Relaxed structures from a DFT study of F on O's site next to Ti on Hf's site in HfO2 (Pca21)

They can include metastable forms and reference structures, such as a clean host or a free molecule. Learned potentials proposed many of the starting structures, and made any amorphous part.

A periodic cell (FHf47O95Ti, charge +1), relaxed in HSE06:
144
Lattice="-5.245 -10.0681 5.0615 -5.245 5.0341 -10.1229 5.245 -5.0341 -10.1229" pbc="T T T"
Hf -0.154 -1.127 -17.784
O -1.38 -4.796 -16.42
O -1.499 -0.001 -16.4
O -3.231 -2.676 -15.854
F -0.637 -2.225 -15.909
Hf -2.441 -6.199 -15.167
Hf 0.235 -3.976 -15.135
Ti -2.564 -1.126 -15.1
O -3.799 -0.234 -13.968
O -3.811 -5.201 -13.911
O -1.192 -4.865 -13.892
O -1.242 0.178 -13.929
O -1.927 -2.159 -13.509
O -4.529 -7.89 -13.386
O -1.916 -7.216 -13.371
O 0.709 -2.864 -13.393
O -4.542 -2.868 -13.344
Hf -5.417 -6.216 -12.65
Hf -0.182 -1.173 -12.669
Hf -2.782 1.175 -12.658
Hf -2.796 -8.89 -12.637
Hf -0.174 -6.235 -12.614
Hf -2.777 -3.842 -12.647
Hf 2.464 -3.849 -12.634
O -4.08 -10.265 -11.389
O -1.427 -9.891 -11.378
O -4.034 -5.227 -11.385
O 1.213 -5.218 -11.383
O -1.419 -4.859 -11.377
O 3.841 -4.842 -11.379
O -4.034 -0.182 -11.41
O -1.41 0.179 -11.394
O -5.978 -7.259 -10.878
O -3.335 -2.852 -10.858
O -0.734 -2.2 -10.898
O -3.338 -7.907 -10.837
O -0.713 -7.219 -10.829
O 1.914 -2.856 -10.848
O -5.961 -2.172 -10.833
O -3.327 2.173 -10.845
Hf -2.451 -11.258 -10.108
Hf -5.094 -8.908 -10.101
Hf 0.171 -8.897 -10.1
Hf -2.463 -6.216 -10.108
Hf 2.788 -6.205 -10.117
Hf -5.074 -3.865 -10.124
Hf 0.167 -3.858 -10.113
Hf -2.454 -1.173 -10.119
Hf -5.074 1.178 -10.12
O -3.845 -10.265 -8.86
O -3.84 -5.221 -8.853
O -6.458 -4.846 -8.86
O -1.213 -4.848 -8.851
O -3.84 -0.178 -8.863
O -1.213 0.185 -8.863
O -1.21 -9.885 -8.849
O 1.417 -5.223 -8.848
O 4.037 -4.812 -8.844
O -6.464 0.199 -8.842
O -1.904 -12.237 -8.304
O -4.547 -7.902 -8.319
O 0.726 -7.889 -8.29
O -7.159 -7.204 -8.313
O -1.917 -7.212 -8.303
O 3.361 -7.2 -8.316
O -4.534 -2.855 -8.319
O 0.713 -2.861 -8.317
O -7.158 -2.164 -8.301
O -1.909 -2.176 -8.326
O -4.543 2.181 -8.301
Hf -0.157 -11.223 -7.571
Hf -2.794 -8.898 -7.583
Hf 2.476 -8.868 -7.588
Hf -5.413 -6.205 -7.586
Hf -0.169 -6.202 -7.578
Hf -8.038 -3.858 -7.592
Hf -2.792 -3.86 -7.586
Hf 2.445 -3.875 -7.55
Hf -5.414 -1.181 -7.594
Hf -0.164 -1.171 -7.596
Hf -2.788 1.178 -7.589
O -4.042 -10.26 -6.331
O 1.235 -10.16 -6.307
O -1.409 -9.875 -6.319
O -9.27 -5.208 -6.325
O -4.039 -5.222 -6.321
O 1.168 -5.188 -6.321
O -1.429 -4.85 -6.318
O -6.653 -4.836 -6.325
O -4.002 -0.224 -6.324
O -1.403 0.188 -6.327
O -0.697 -12.222 -5.78
O -3.329 -7.896 -5.784
O -5.954 -7.206 -5.785
O -0.692 -7.203 -5.769
O -3.325 -2.87 -5.775
O 1.913 -2.864 -5.767
O -8.578 -2.828 -5.796
O -5.944 -2.152 -5.774
O -0.704 -2.177 -5.795
O -3.353 2.163 -5.775
Hf 0.177 -13.905 -5.071
Hf -2.455 -11.243 -5.051
Hf -5.073 -8.892 -5.06
Hf -7.689 -6.21 -5.063
Hf -2.459 -6.21 -5.052
Hf -5.075 -3.857 -5.052
Hf 0.153 -3.86 -5.061
Hf -2.425 -1.195 -5.06
Hf 0.166 -8.866 -5.021
O -3.834 -10.251 -3.796
O -1.199 -9.877 -3.799
O -9.093 -5.224 -3.799
O -3.834 -5.221 -3.788
O -1.201 -4.861 -3.783
O -6.462 -4.848 -3.791
O -3.824 -0.199 -3.793
O -1.208 0.18 -3.787
O -7.165 -7.206 -3.251
O -1.902 -2.185 -3.251
O -1.923 -12.242 -3.246
O -4.541 -7.895 -3.25
O -1.919 -7.215 -3.247
O -4.536 -2.865 -3.242
O 0.709 -2.891 -3.242
Hf -2.799 -8.894 -2.518
Hf -5.42 -6.21 -2.521
Hf -0.187 -6.225 -2.505
Hf -2.793 -3.863 -2.519
Hf -0.16 -1.184 -2.52
O -4.031 -10.259 -1.261
O -1.406 -9.892 -1.264
O -4.041 -5.22 -1.25
O -1.415 -4.846 -1.249
O -3.332 -7.897 -0.714
O -5.963 -7.215 -0.72
O -3.331 -2.854 -0.714
O -0.699 -2.161 -0.709
Hf -2.456 -11.244 0.003
Hf -5.077 -8.895 0.011
Hf -2.462 -6.209 0.016
O -3.837 -10.263 1.269
O -3.827 -5.21 1.286
O -4.536 -7.884 1.812

A periodic cell (FHf47O95Ti, net moment 1 μB), relaxed in HSE06:
144
Lattice="-5.245 -10.0681 5.0615 -5.245 5.0341 -10.1229 5.245 -5.0341 -10.1229" pbc="T T T"
Hf -0.14 -1.126 -17.785
O -1.414 -4.864 -16.471
O -1.422 0.093 -16.446
O -3.292 -2.848 -15.899
F -0.684 -2.23 -15.89
Hf -2.422 -6.176 -15.182
Ti 0.292 -3.948 -15.065
Hf -2.533 -1.143 -15.134
O -3.834 -5.218 -13.918
O -1.208 -4.844 -13.909
O -3.848 -0.174 -13.905
O -1.219 0.178 -13.924
O -4.539 -7.898 -13.372
O -1.915 -7.208 -13.367
O 0.706 -2.885 -13.388
O -4.522 -2.846 -13.385
O -1.913 -2.165 -13.387
Hf -0.174 -6.199 -12.653
Hf -2.773 -3.867 -12.66
Hf -2.786 -8.881 -12.642
Hf -5.412 -6.207 -12.65
Hf 2.447 -3.861 -12.644
Hf -0.168 -1.194 -12.648
Hf -2.791 1.19 -12.634
O -4.064 -10.262 -11.389
O -1.425 -9.891 -11.384
O -4.028 -5.225 -11.385
O 1.212 -5.222 -11.364
O -1.406 -4.846 -11.377
O 3.834 -4.844 -11.383
O -4.033 -0.187 -11.381
O -1.409 0.183 -11.389
O -5.965 -7.233 -10.859
O -3.331 -7.903 -10.835
O -0.711 -7.21 -10.835
O -3.324 -2.859 -10.844
O 1.913 -2.856 -10.842
O -5.954 -2.177 -10.847
O -0.707 -2.176 -10.843
O -3.328 2.176 -10.843
Hf -2.466 -11.268 -10.117
Hf -5.078 -8.896 -10.11
Hf 0.165 -8.893 -10.112
Hf -2.449 -6.21 -10.114
Hf 2.787 -6.209 -10.11
Hf -5.064 -3.852 -10.111
Hf 0.171 -3.858 -10.106
Hf -2.457 -1.17 -10.11
Hf -5.078 1.175 -10.117
O -3.844 -10.266 -8.856
O -1.217 -9.877 -8.852
O -3.835 -5.221 -8.852
O -6.454 -4.851 -8.858
O -1.211 -4.849 -8.85
O 4.041 -4.826 -8.865
O -6.461 0.195 -8.864
O -1.214 0.185 -8.858
O 1.419 -5.216 -8.835
O -3.842 -0.176 -8.843
O -1.919 -12.241 -8.308
O -4.542 -7.899 -8.315
O 0.712 -7.891 -8.309
O -7.157 -7.207 -8.311
O -1.919 -7.206 -8.302
O 3.348 -7.193 -8.28
O -4.537 -2.854 -8.305
O 0.711 -2.861 -8.298
O -7.155 -2.171 -8.316
O -1.913 -2.173 -8.309
O -4.546 2.191 -8.322
Hf -0.17 -11.234 -7.59
Hf -2.795 -8.899 -7.588
Hf 2.467 -8.902 -7.586
Hf -5.411 -6.205 -7.586
Hf -0.173 -6.212 -7.583
Hf -2.799 -3.853 -7.581
Hf 2.452 -3.854 -7.568
Hf -8.032 -3.848 -7.584
Hf -0.174 -1.165 -7.589
Hf -5.413 -1.147 -7.559
Hf -2.818 1.188 -7.553
O -4.034 -10.258 -6.325
O 1.209 -10.236 -6.325
O -1.412 -9.876 -6.323
O -9.274 -5.214 -6.322
O -4.034 -5.224 -6.321
O 1.189 -5.211 -6.304
O -6.652 -4.849 -6.326
O -1.417 -4.845 -6.32
O -4.013 -0.195 -6.295
O -1.399 0.197 -6.324
O -0.708 -12.229 -5.782
O -3.329 -7.897 -5.78
O -5.953 -7.21 -5.782
O -0.698 -7.204 -5.775
O -3.322 -2.869 -5.767
O 1.922 -2.874 -5.762
O -8.569 -2.844 -5.783
O -5.947 -2.181 -5.775
O -0.709 -2.162 -5.781
O -3.36 2.187 -5.792
Hf 0.181 -13.901 -5.074
Hf -2.455 -11.239 -5.056
Hf -5.078 -8.897 -5.053
Hf 0.174 -8.892 -5.054
Hf -7.688 -6.21 -5.056
Hf -2.456 -6.21 -5.055
Hf -2.462 -1.164 -5.056
Hf -5.074 -3.858 -5.049
Hf 0.144 -3.84 -5.048
O -3.835 -10.255 -3.793
O -1.208 -9.879 -3.795
O -9.087 -5.219 -3.797
O -3.837 -5.229 -3.79
O -1.217 -4.851 -3.789
O -6.464 -4.848 -3.793
O -3.835 -0.224 -3.756
O -1.218 0.189 -3.793
O -1.919 -12.241 -3.248
O -4.54 -7.899 -3.245
O -7.165 -7.206 -3.248
O -1.915 -7.212 -3.248
O -4.546 -2.873 -3.237
O 0.703 -2.858 -3.239
O -1.912 -2.177 -3.244
Hf -2.793 -8.894 -2.521
Hf -5.421 -6.212 -2.52
Hf -0.181 -6.215 -2.515
Hf -2.8 -3.857 -2.522
Hf -0.175 -1.168 -2.519
O -4.025 -10.263 -1.26
O -1.404 -9.886 -1.263
O -4.039 -5.22 -1.259
O -1.412 -4.847 -1.262
O -3.329 -7.898 -0.717
O -5.953 -7.21 -0.713
O -3.324 -2.863 -0.707
O -0.704 -2.162 -0.703
Hf -2.452 -11.238 0.008
Hf -5.074 -8.896 0.008
Hf -2.453 -6.21 0.011
O -3.834 -10.253 1.27
O -3.838 -5.225 1.27
O -4.541 -7.895 1.817

A periodic cell (FHf47O95Ti, charge -1, net moment 2 μB), relaxed in HSE06:
144
Lattice="-5.245 -10.0681 5.0615 -5.245 5.0341 -10.1229 5.245 -5.0341 -10.1229" pbc="T T T"
Hf -0.176 -1.184 -17.705
O -1.368 -4.815 -16.446
O -1.425 0.176 -16.448
O -0.682 -2.16 -15.886
Hf -2.469 -6.184 -15.182
Hf 0.173 -3.863 -15.179
Hf -2.466 -1.206 -15.18
O -1.218 -4.849 -13.92
O -3.842 -0.194 -13.922
O -1.213 0.199 -13.91
O -3.825 -5.314 -13.842
O -1.9 -7.227 -13.359
O 0.707 -2.864 -13.363
O -1.907 -2.177 -13.373
O -4.558 -7.926 -13.343
O -4.512 -2.862 -13.27
Hf -5.419 -6.182 -12.667
Hf -0.172 -1.17 -12.656
Hf -2.795 1.166 -12.652
Hf -2.804 -8.89 -12.649
Hf -0.181 -6.203 -12.644
Hf -2.822 -3.865 -12.65
Hf 2.46 -3.848 -12.645
O -4.035 -10.256 -11.382
O -1.409 -9.884 -11.393
O 1.216 -5.218 -11.387
O 3.837 -4.856 -11.388
O -1.408 -4.845 -11.385
O -4.03 -0.193 -11.384
O -1.415 0.19 -11.386
O -4.036 -5.229 -11.347
O -3.319 -7.902 -10.824
O -5.955 -7.208 -10.833
O -0.707 -7.193 -10.828
O -3.309 -2.879 -10.79
O 1.919 -2.851 -10.846
O -5.948 -2.161 -10.818
O -0.702 -2.156 -10.837
O -3.328 2.165 -10.839
Hf -2.449 -11.245 -10.114
Hf -5.08 -8.892 -10.118
Hf 0.168 -8.895 -10.13
Hf -2.46 -6.205 -10.114
Hf 2.804 -6.219 -10.116
Hf -5.073 -3.854 -10.104
Hf 0.18 -3.838 -10.14
Hf -2.455 -1.175 -10.115
Hf -5.081 1.167 -10.114
O -3.838 -10.264 -8.855
O -1.219 -9.867 -8.872
O 1.406 -5.219 -8.862
O 4.027 -4.859 -8.856
O -1.207 -4.826 -8.867
O -3.839 -0.191 -8.854
O -6.461 0.179 -8.859
O -1.218 0.193 -8.857
O -3.828 -5.22 -8.828
O -6.455 -4.848 -8.844
O -1.906 -12.247 -8.329
O -4.538 -7.893 -8.311
O 0.703 -7.864 -8.349
O -7.167 -7.205 -8.298
O -1.903 -7.191 -8.282
O 3.341 -7.219 -8.325
O -4.543 -2.864 -8.283
O 0.7 -2.868 -8.308
O -7.166 -2.169 -8.3
O -1.921 -2.164 -8.296
O -4.537 2.163 -8.305
Hf -0.143 -6.163 -7.662
Hf -0.161 -11.205 -7.553
Hf -2.779 -8.906 -7.591
Hf -5.417 -6.212 -7.584
Hf -2.797 -3.851 -7.572
Hf 2.457 -3.852 -7.581
Hf -8.044 -3.849 -7.569
Hf -5.423 -1.161 -7.586
Hf -0.166 -1.172 -7.59
Hf -2.791 1.17 -7.585
Hf 2.411 -8.886 -7.544
O 1.323 -10.364 -6.355
O -1.442 -9.928 -6.368
O -4.045 -10.234 -6.329
O -9.28 -5.233 -6.32
O -4.055 -5.211 -6.305
O 1.173 -5.215 -6.332
O -6.659 -4.851 -6.321
O -1.427 -4.909 -6.328
O -4.013 -0.199 -6.323
O -1.396 0.187 -6.325
O -0.699 -12.258 -5.777
O -3.294 -7.885 -5.776
O 1.923 -7.848 -5.839
O -5.944 -7.207 -5.776
F -0.707 -7.202 -5.802
O -3.321 -2.873 -5.758
O 1.917 -2.864 -5.772
O -5.954 -2.16 -5.783
O -0.712 -2.187 -5.789
O -3.321 2.166 -5.781
O -8.55 -2.906 -5.732
Hf -2.425 -11.213 -5.054
Hf -5.075 -8.897 -5.059
Hf -7.702 -6.212 -5.057
Hf 0.166 -3.861 -5.051
Hf -2.447 -1.168 -5.056
Hf 0.173 -13.927 -5.041
Ti 0.249 -8.99 -4.971
Hf -2.525 -6.175 -5.022
Hf -5.102 -3.836 -5.05
O -3.864 -10.267 -3.799
O -1.285 -9.902 -3.757
O -9.082 -5.242 -3.788
O -3.849 -5.211 -3.79
O -6.46 -4.857 -3.795
O -1.223 -4.853 -3.806
O -3.831 -0.185 -3.793
O -1.205 0.182 -3.798
O -1.91 -12.268 -3.253
O -4.524 -7.887 -3.265
O -1.916 -7.199 -3.267
O 0.704 -2.865 -3.251
O -1.911 -2.172 -3.252
O -7.159 -7.214 -3.25
O -4.539 -2.859 -3.244
Hf -2.774 -8.912 -2.546
Hf -5.423 -6.217 -2.523
Hf -0.168 -6.235 -2.52
Hf -2.789 -3.849 -2.52
Hf -0.165 -1.171 -2.526
O -4.022 -10.258 -1.263
O -4.031 -5.222 -1.276
O -1.413 -4.842 -1.263
O -1.402 -9.871 -1.242
O -3.321 -7.893 -0.716
O -5.947 -7.209 -0.727
O -3.328 -2.858 -0.735
O -0.704 -2.18 -0.726
Hf -2.443 -11.241 0.01
Hf -5.058 -8.882 0.014
Hf -2.459 -6.2 0.014
O -3.857 -5.199 1.249
O -3.831 -10.253 1.273
O -4.537 -7.89 1.825

A periodic cell (FHf47O95Ti, charge +1), relaxed in DD-r2SCAN (21.2% exact exchange):
144
Lattice="-5.2256 -10.0338 5.043 -5.2256 5.0169 -10.086 5.2256 -5.0169 -10.086" pbc="T T T"
Hf -0.156 -1.124 -17.719
O -1.368 -4.773 -16.364
O -1.483 0.011 -16.344
O -3.218 -2.68 -15.787
F -0.641 -2.203 -15.835
Hf -2.435 -6.176 -15.115
Hf 0.229 -3.96 -15.083
Ti -2.555 -1.119 -15.052
O -3.807 -5.19 -13.862
O -3.794 -0.239 -13.917
O -1.247 0.179 -13.884
O -1.197 -4.843 -13.845
O -1.925 -2.148 -13.447
O -4.52 -7.871 -13.327
O -1.917 -7.184 -13.312
O -4.533 -2.866 -13.287
O 0.699 -2.862 -13.335
Hf -2.786 -8.862 -12.594
Hf -5.397 -6.192 -12.607
Hf -0.174 -6.21 -12.571
Hf -2.767 -3.832 -12.603
Hf 2.454 -3.838 -12.59
Hf -0.183 -1.169 -12.624
Hf -2.772 1.17 -12.612
O -4.012 -0.188 -11.369
O -1.398 0.184 -11.355
O -4.057 -10.238 -11.35
O -1.414 -9.851 -11.339
O -4.013 -5.216 -11.346
O 1.215 -5.206 -11.343
O -1.407 -4.837 -11.337
O 3.833 -4.82 -11.34
O -3.321 -7.889 -10.787
O -5.95 -7.226 -10.828
O -0.705 -7.186 -10.78
O 1.912 -2.854 -10.798
O -3.317 -2.85 -10.808
O -5.933 -2.158 -10.783
O -0.725 -2.185 -10.845
O -3.31 2.157 -10.793
Hf -2.445 -11.215 -10.074
Hf -5.078 -8.881 -10.068
Hf 0.168 -8.869 -10.067
Hf -2.455 -6.194 -10.074
Hf 2.776 -6.182 -10.081
Hf -5.056 -3.854 -10.088
Hf 0.165 -3.847 -10.077
Hf -2.447 -1.167 -10.084
Hf -5.058 1.172 -10.085
O -3.84 -10.236 -8.83
O -1.216 -9.846 -8.82
O -3.834 -5.209 -8.823
O 1.404 -5.21 -8.816
O -6.443 -4.825 -8.83
O -1.217 -4.827 -8.821
O 4.014 -4.792 -8.814
O -3.835 -0.183 -8.831
O -6.449 0.203 -8.813
O -1.218 0.19 -8.833
O -1.905 -12.187 -8.264
O -4.539 -7.884 -8.279
O -7.14 -7.173 -8.273
O -1.917 -7.18 -8.262
O 3.34 -7.169 -8.275
O -4.525 -2.853 -8.278
O 0.703 -2.86 -8.274
O -1.909 -2.162 -8.285
O -7.139 -2.149 -8.26
O -4.536 2.165 -8.257
O 0.715 -7.87 -8.25
Hf -2.785 -8.87 -7.558
Hf 2.465 -8.84 -7.563
Hf -5.393 -6.183 -7.56
Hf -0.168 -6.18 -7.552
Hf -8.009 -3.847 -7.566
Hf -2.782 -3.849 -7.56
Hf -5.394 -1.174 -7.568
Hf -0.164 -1.166 -7.568
Hf -2.779 1.172 -7.563
Hf -0.158 -11.183 -7.546
Hf 2.437 -3.862 -7.526
O -4.02 -10.232 -6.31
O 1.237 -10.135 -6.286
O -1.396 -9.834 -6.299
O -9.229 -5.197 -6.304
O -4.016 -5.21 -6.3
O 1.177 -5.183 -6.294
O -6.621 -4.814 -6.304
O -1.414 -4.827 -6.297
O -3.983 -0.226 -6.302
O -1.393 0.193 -6.305
O -3.311 -7.877 -5.752
O -5.927 -7.175 -5.753
O -8.541 -2.828 -5.764
O -0.695 -2.162 -5.762
O -0.689 -12.173 -5.749
O -0.686 -7.17 -5.737
O -3.308 -2.867 -5.743
O 1.912 -2.863 -5.735
O -5.917 -2.137 -5.743
O -3.341 2.152 -5.745
Hf 0.175 -13.86 -5.054
Hf -2.447 -11.202 -5.036
Hf -5.056 -8.865 -5.043
Hf 0.166 -8.838 -5.007
Hf -7.662 -6.187 -5.046
Hf -2.451 -6.187 -5.036
Hf -5.058 -3.845 -5.036
Hf 0.153 -3.85 -5.043
Hf -2.419 -1.189 -5.042
O -3.829 -10.222 -3.784
O -1.204 -9.837 -3.788
O -9.067 -5.211 -3.788
O -3.829 -5.209 -3.777
O -6.447 -4.825 -3.78
O -1.205 -4.839 -3.772
O -3.82 -0.204 -3.78
O -1.214 0.185 -3.775
O -1.922 -12.193 -3.226
O -4.532 -7.876 -3.227
O -7.147 -7.174 -3.229
O -1.92 -7.183 -3.224
O -4.526 -2.863 -3.22
O 0.698 -2.889 -3.22
O -1.903 -2.169 -3.227
Hf -2.788 -8.866 -2.511
Hf -5.4 -6.187 -2.514
Hf -0.186 -6.202 -2.499
Hf -2.783 -3.852 -2.511
Hf -0.16 -1.178 -2.512
O -4.01 -10.23 -1.259
O -1.394 -9.852 -1.262
O -4.019 -5.208 -1.249
O -1.403 -4.824 -1.247
O -3.314 -7.878 -0.701
O -5.937 -7.184 -0.708
O -3.313 -2.852 -0.701
O -0.692 -2.146 -0.695
Hf -2.448 -11.203 0.001
Hf -5.06 -8.866 0.009
Hf -2.454 -6.186 0.014
O -3.832 -10.234 1.262
O -3.822 -5.199 1.278
O -4.527 -7.866 1.816

A periodic cell (FHf47O95Ti, net moment 1 μB), relaxed in DD-r2SCAN (21.2% exact exchange):
144
Lattice="-5.2256 -10.0338 5.043 -5.2256 5.0169 -10.086 5.2256 -5.0169 -10.086" pbc="T T T"
Hf -0.139 -1.123 -17.722
O -1.391 -4.831 -16.406
O -1.407 0.099 -16.388
O -3.273 -2.847 -15.831
F -0.679 -2.212 -15.823
Hf -2.413 -6.153 -15.129
Hf -2.521 -1.139 -15.083
Ti 0.276 -3.939 -15.024
O -3.828 -5.208 -13.87
O -1.213 -4.824 -13.859
O -3.84 -0.181 -13.858
O -1.221 0.181 -13.875
O -4.529 -7.88 -13.312
O -1.914 -7.177 -13.309
O 0.695 -2.883 -13.329
O -4.512 -2.846 -13.326
O -1.912 -2.153 -13.33
Hf -2.775 -8.854 -12.599
Hf -5.391 -6.185 -12.607
Hf -0.172 -6.177 -12.608
Hf -2.762 -3.857 -12.615
Hf 2.436 -3.851 -12.604
Hf -0.166 -1.191 -12.604
Hf -2.779 1.182 -12.591
O -1.396 0.188 -11.35
O -4.041 -10.236 -11.35
O -1.412 -9.853 -11.345
O -4.005 -5.214 -11.347
O 1.215 -5.211 -11.328
O -1.394 -4.825 -11.337
O 3.827 -4.822 -11.345
O -4.01 -0.193 -11.344
O -3.312 -7.885 -10.785
O -5.936 -7.201 -10.81
O -0.702 -7.18 -10.785
O -3.306 -2.858 -10.795
O 1.912 -2.855 -10.793
O -5.926 -2.162 -10.797
O -0.698 -2.162 -10.792
O -3.309 2.16 -10.794
Hf -2.459 -11.23 -10.083
Hf -5.06 -8.87 -10.076
Hf 0.164 -8.866 -10.077
Hf -2.441 -6.188 -10.079
Hf 2.777 -6.186 -10.077
Hf -5.047 -3.843 -10.077
Hf 0.17 -3.848 -10.072
Hf -2.448 -1.165 -10.076
Hf -5.059 1.168 -10.083
O -3.837 -10.238 -8.827
O -1.22 -9.84 -8.823
O -3.828 -5.21 -8.822
O 1.407 -5.206 -8.807
O -6.438 -4.829 -8.828
O -1.214 -4.828 -8.82
O 4.018 -4.806 -8.834
O -3.835 -0.181 -8.816
O -6.444 0.199 -8.833
O -1.217 0.19 -8.828
O -1.918 -12.193 -8.267
O -4.531 -7.88 -8.275
O 0.704 -7.873 -8.268
O -7.137 -7.176 -8.271
O -1.918 -7.176 -8.262
O -4.526 -2.853 -8.265
O 0.703 -2.86 -8.258
O -7.135 -2.155 -8.274
O -1.912 -2.159 -8.269
O -4.536 2.175 -8.282
O 3.329 -7.162 -8.24
Hf -0.168 -11.195 -7.565
Hf -2.784 -8.872 -7.563
Hf 2.461 -8.874 -7.56
Hf -5.39 -6.183 -7.56
Hf -0.172 -6.19 -7.557
Hf -8.002 -3.838 -7.558
Hf -2.787 -3.844 -7.555
Hf -0.173 -1.16 -7.563
Hf 2.444 -3.844 -7.544
Hf -5.39 -1.143 -7.536
Hf -2.806 1.179 -7.529
O -4.01 -10.23 -6.305
O 1.217 -10.209 -6.305
O -1.397 -9.837 -6.303
O -9.231 -5.203 -6.303
O -4.011 -5.213 -6.301
O 1.194 -5.201 -6.286
O -6.619 -4.827 -6.305
O -1.404 -4.824 -6.299
O -3.987 -0.205 -6.281
O -1.386 0.201 -6.303
O -0.698 -12.18 -5.75
O -5.924 -7.179 -5.751
O -8.53 -2.843 -5.75
O -3.346 2.169 -5.763
O -3.31 -7.879 -5.749
O -0.689 -7.173 -5.743
O -3.302 -2.869 -5.735
O 1.922 -2.874 -5.731
O -5.918 -2.165 -5.745
O -0.699 -2.148 -5.749
Hf 0.18 -13.857 -5.057
Hf -2.446 -11.201 -5.04
Hf -5.059 -8.87 -5.038
Hf 0.174 -8.865 -5.038
Hf -7.66 -6.188 -5.041
Hf -2.447 -6.188 -5.038
Hf -5.055 -3.848 -5.033
Hf 0.144 -3.83 -5.032
Hf -2.453 -1.16 -5.04
O -3.828 -10.227 -3.782
O -1.211 -9.84 -3.784
O -9.059 -5.207 -3.787
O -3.831 -5.218 -3.779
O -6.447 -4.826 -3.782
O -1.219 -4.829 -3.778
O -3.83 -0.227 -3.75
O -1.221 0.193 -3.782
O -1.918 -12.192 -3.226
O -4.529 -7.88 -3.223
O -7.145 -7.174 -3.226
O -1.914 -7.18 -3.226
O -4.535 -2.871 -3.215
O 0.694 -2.857 -3.218
O -1.912 -2.163 -3.221
Hf -2.782 -8.867 -2.514
Hf -5.4 -6.19 -2.513
Hf -0.179 -6.193 -2.508
Hf -2.789 -3.847 -2.515
Hf -0.173 -1.163 -2.512
O -4.002 -10.235 -1.259
O -1.39 -9.847 -1.261
O -4.016 -5.209 -1.257
O -1.399 -4.825 -1.26
O -3.31 -7.88 -0.704
O -5.926 -7.18 -0.7
O -3.305 -2.862 -0.694
O -0.695 -2.147 -0.69
Hf -2.443 -11.2 0.006
Hf -5.056 -8.869 0.006
Hf -2.445 -6.187 0.009
O -3.828 -10.226 1.263
O -3.831 -5.213 1.262
O -4.53 -7.877 1.821
